Relaxed surfaces of TiNb4C4 (C2/m)

Miller indices refer to the conventional cell with roughly a = 10.4 Å, b = 3.1 Å, c = 7.7 Å, beta = 119.5°. A slab's termination, or an adsorbate's site, needn't be the most stable one. Unless it was free, the lattice is the bulk crystal's, which may come from another functional.

A (31-2) slab with F added as an adsorbate (16 C, 1 F, 16 Nb and 4 Ti atoms), relaxed in r2SCAN with the first 18 atoms held:
37
Lattice="6.9739 0 0 -0.0353 7.0162 0 0 0 21.5674" pbc="T T F"
C 2.09 0.716 6.129
C 6.259 2.118 6.149
C 0.68 4.904 6.129
C 4.84 6.289 6.121
Nb 4.26 1.274 6.307
Nb 1.287 2.753 6.333
Nb 5.64 4.275 6.327
Nb 2.684 5.708 6.329
Ti -0.027 6.994 6.316
C 6.961 0.001 8.41
Nb 2.07 0.69 8.371
C 4.202 1.416 8.393
C 1.365 2.763 8.42
C 5.578 4.186 8.428
Nb 4.895 6.346 8.448
Ti 6.277 2.085 8.475
Nb 3.503 3.452 8.5
Nb 0.649 4.887 8.472
Nb 4.199 1.404 10.593
C 6.249 2.092 10.631
Nb 1.356 2.84 10.573
C 3.5 3.515 10.645
Ti 5.563 4.206 10.592
Nb 6.904 6.958 10.622
C 0.667 4.875 10.662
Nb 2.804 5.572 10.671
C 4.876 6.293 10.652
Nb 6.2 2.002 12.722
Nb 3.585 3.539 12.734
Nb 0.617 5.027 12.739
Ti 4.844 6.306 12.737
C 4.213 1.381 12.921
C 5.59 4.176 12.904
C 2.784 5.578 12.948
C -0.015 7.011 12.91
Nb 2.185 0.58 13.192
F 2.096 0.937 15.042

A (31-2) slab with F added as an adsorbate (16 C, 1 F, 16 Nb and 4 Ti atoms), relaxed in r2SCAN with the first 18 atoms held:
37
Lattice="6.9739 0 0 -0.0353 7.0162 0 0 0 21.5674" pbc="T T F"
C 2.09 0.716 6.129
C 6.259 2.118 6.149
C 0.68 4.904 6.129
C 4.84 6.289 6.121
Nb 4.26 1.274 6.307
Nb 1.287 2.753 6.333
Nb 5.64 4.275 6.327
Nb 2.684 5.708 6.329
Ti -0.027 6.994 6.316
C 6.961 0.001 8.41
Nb 2.07 0.69 8.371
C 4.202 1.416 8.393
C 1.365 2.763 8.42
C 5.578 4.186 8.428
Nb 4.895 6.346 8.448
Ti 6.277 2.085 8.475
Nb 3.503 3.452 8.5
Nb 0.649 4.887 8.472
Nb 4.192 1.397 10.601
Nb 1.364 2.837 10.562
Ti 5.569 4.197 10.59
Nb 6.914 6.97 10.617
C 6.251 2.095 10.656
C 3.507 3.53 10.65
C 0.667 4.874 10.665
Nb 2.795 5.595 10.687
C 4.879 6.296 10.654
Nb 3.634 3.536 12.737
Nb 0.617 5.021 12.744
Ti 4.837 6.321 12.734
Nb 6.276 1.992 12.78
Nb 2.155 0.635 12.896
C 5.587 4.185 12.899
C 2.778 5.596 12.942
C 6.926 6.933 12.887
C 4.222 1.4 12.951
F 1.1 2.106 14.124

A (31-2) slab (16 C, 16 Nb and 4 Ti atoms), relaxed in r2SCAN with the first 18 atoms held:
36
Lattice="6.9739 0 0 -0.0353 7.0162 0 0 0 21.5674" pbc="T T F"
C 2.09 0.716 6.129
C 6.259 2.118 6.149
C 0.68 4.904 6.129
C 4.84 6.289 6.121
Nb 4.26 1.274 6.307
Nb 1.287 2.753 6.333
Nb 5.64 4.275 6.327
Nb 2.684 5.708 6.329
Ti -0.027 6.994 6.316
C 6.961 0.001 8.41
Nb 2.07 0.69 8.371
C 4.202 1.416 8.393
C 1.365 2.763 8.42
C 5.578 4.186 8.428
Nb 4.895 6.346 8.448
Ti 6.277 2.085 8.475
Nb 3.503 3.452 8.5
Nb 0.649 4.887 8.472
Nb 4.21 1.401 10.594
C 6.256 2.103 10.638
Nb 1.358 2.836 10.571
C 3.498 3.528 10.647
Ti 5.559 4.204 10.592
Nb 6.903 6.961 10.617
C 0.658 4.873 10.675
Nb 2.79 5.598 10.695
C 4.874 6.289 10.655
Nb 2.175 0.582 12.737
Nb 6.193 2.016 12.741
Nb 3.573 3.539 12.734
Nb 0.601 5.017 12.761
Ti 4.852 6.313 12.751
C 0.02 0.002 12.947
C 4.18 1.386 12.938
C 5.574 4.173 12.919
C 2.771 5.575 12.938
